Relaxed surfaces of MgHf3N4 (I4/mmm)

Miller indices refer to the conventional cell with roughly a = 4.5 Å, c = 9.0 Å. A slab's termination, or an adsorbate's site, needn't be the most stable one. Unless it was free, the lattice is the bulk crystal's, which may come from another functional.

A (001) slab (9 Hf, 3 Mg and 12 N atoms), relaxed in r2SCAN with the first 8 atoms held:
24
Lattice="4.4771 0 0 0 4.4771 0 0 0 26.2774" pbc="T T F"
Hf 2.239 0 12.028
Hf 0 2.239 12.028
N 2.239 2.239 12
N 0 0 12.057
Mg 0 0 14.278
N 2.239 0 14.278
N 0 2.239 14.278
Hf 2.239 2.239 14.278
N 0 0 7.432
N 2.239 2.239 7.533
Hf 2.239 0 7.659
Hf 0 2.239 7.659
Hf 0 0 9.762
N 2.239 0 9.777
N 0 2.239 9.777
Mg 2.239 2.239 9.808
Hf 2.239 0 16.523
Hf 0 2.239 16.523
N 2.239 2.239 16.546
N 0 0 16.589
Hf 0 0 18.734
N 2.239 0 18.767
N 0 2.239 18.767
Mg 2.239 2.239 18.78

A (301) slab (42 Hf, 14 Mg and 56 N atoms), relaxed in r2SCAN:
112
Lattice="4.4771 0 0 0 27.3659 0 0 0 25.3057" pbc="T T F"
Mg 0 0.305 7.454
N 2.239 0.277 7.49
N 0 2.394 7.837
Hf 2.239 2.31 7.947
N 2.239 16.129 7.863
Hf 0 16.133 7.981
N 2.239 4.537 8.24
N 0 18.206 8.303
Hf 0 4.51 8.398
Hf 2.239 18.204 8.438
N 0 6.685 8.632
N 2.239 20.395 8.674
Hf 2.239 6.721 8.776
Hf 0 20.399 8.805
Mg 0 8.864 9.003
N 2.239 8.855 9.016
Mg 2.239 22.557 9.036
N 0 22.551 9.051
N 0 11.03 9.319
N 2.239 24.713 9.332
Hf 2.239 10.994 9.434
Hf 0 24.664 9.425
N 0 26.941 9.539
Hf 2.239 26.915 9.479
Hf 0 13.183 9.714
N 2.239 13.193 9.672
Hf 2.239 15.349 9.914
N 2.239 1.903 10.016
N 0 15.571 9.981
Hf 0 1.846 10.071
N 0 4.086 10.427
Mg 2.239 4.098 10.502
Mg 0 17.779 10.533
N 2.239 17.8 10.464
N 2.239 6.254 10.833
Hf 0 6.342 10.923
N 0 19.961 10.859
Hf 2.239 20.077 10.942
N 0 8.498 11.26
Hf 2.239 8.483 11.268
Hf 0 22.185 11.297
N 2.239 22.216 11.277
N 2.239 10.749 11.5
N 0 24.466 11.49
Hf 0 10.652 11.582
Hf 2.239 24.426 11.597
N 0 12.932 11.812
Mg 0 26.644 11.82
N 2.239 26.642 11.776
Mg 2.239 12.918 11.859
N 0 1.432 12.208
Hf 2.239 1.458 12.238
Hf 0 15.149 12.204
N 2.239 15.169 12.178
Hf 0 3.706 12.653
N 2.239 3.706 12.653
N 0 17.389 12.653
Hf 2.239 17.389 12.653
N 0 5.981 13.098
Hf 2.239 5.955 13.068
Hf 0 19.629 13.102
N 2.239 19.61 13.128
Mg 2.239 21.86 13.447
Mg 0 8.135 13.486
N 2.239 8.137 13.53
N 0 21.846 13.494
Hf 2.239 10.353 13.709
Hf 0 24.127 13.723
N 0 10.313 13.815
N 2.239 24.029 13.806
Hf 0 12.594 14.008
N 2.239 12.563 14.028
N 0 26.281 14.046
Hf 2.239 26.295 14.037
Hf 0 1.071 14.383
Hf 2.239 14.702 14.364
N 0 14.818 14.447
N 2.239 1.159 14.473
Mg 2.239 3.315 14.804
Mg 0 17 14.773
N 2.239 16.979 14.841
N 0 3.327 14.879
Hf 0 5.567 15.234
N 2.239 5.51 15.29
N 0 19.208 15.325
Hf 2.239 19.43 15.392
Hf 0 21.595 15.592
N 2.239 21.586 15.634
N 0 7.838 15.766
Hf 2.239 7.864 15.826
Hf 0 10.115 15.881
Hf 2.239 23.785 15.871
N 2.239 10.066 15.973
N 0 23.749 15.987
N 0 12.228 16.255
Mg 2.239 12.222 16.27
Mg 0 25.915 16.303
N 2.239 25.924 16.29
Hf 2.239 0.692 16.53
Hf 0 14.38 16.5
N 2.239 14.383 16.632
N 0 0.728 16.674
Hf 0 2.903 16.908
Hf 2.239 16.575 16.868
N 0 16.573 17.003
N 2.239 2.876 17.066
Hf 0 18.645 17.324
Hf 2.239 5.102 17.359
N 2.239 18.65 17.442
N 0 5.019 17.469
N 2.239 7.136 17.816
Mg 0 7.108 17.851

A (301) slab (21 Hf, 7 Mg and 28 N atoms), relaxed in r2SCAN with the first 20 atoms held:
56
Lattice="4.4771 0 0 -2.2385 13.6829 0 0 0 24.9423" pbc="T T F"
Hf 0 6.292 10.813
N 2.239 6.264 10.808
N 0 8.512 11.181
Hf 2.239 8.512 11.181
Hf 0 10.731 11.549
N 2.239 10.759 11.553
N 0 12.95 11.917
Mg 2.239 12.95 11.917
N 0 1.459 12.28
Hf 2.239 1.487 12.285
Hf 0 3.706 12.653
N 2.239 3.706 12.653
Hf 2.239 5.926 13.021
N 0 5.954 13.026
Mg 0 8.145 13.389
N 2.239 8.145 13.389
N 0 10.337 13.752
Hf 2.239 10.365 13.757
Hf 0 12.584 14.125
N 2.239 12.584 14.125
N 2.239 0.242 7.544
Mg 0 0.28 7.499
N 0 2.359 7.841
Hf 2.239 2.285 7.97
N 2.239 4.512 8.228
Hf 0 4.479 8.372
N 0 6.68 8.549
Hf 2.239 6.694 8.719
Mg 0 8.868 8.977
N 2.239 8.877 8.989
N 0 11.05 9.347
Hf 2.239 11.009 9.449
Hf 0 13.247 9.532
N 2.239 13.261 9.606
Hf 0 1.846 10.1
N 2.239 1.891 10.052
N 0 4.079 10.43
Mg 2.239 4.086 10.485
Hf 0 1.061 14.438
N 2.239 1.146 14.509
Mg 2.239 3.333 14.795
N 0 3.328 14.87
N 2.239 5.519 15.265
Hf 0 5.706 15.322
Hf 2.239 7.881 15.537
N 0 7.874 15.571
Hf 0 10.055 15.861
N 2.239 10.013 15.995
N 0 12.215 16.333
Mg 2.239 12.206 16.342
Hf 2.239 0.699 16.579
N 0 0.72 16.715
Hf 0 2.931 16.896
N 2.239 2.931 17.03
Hf 2.239 5.016 17.298
N 0 5.015 17.426
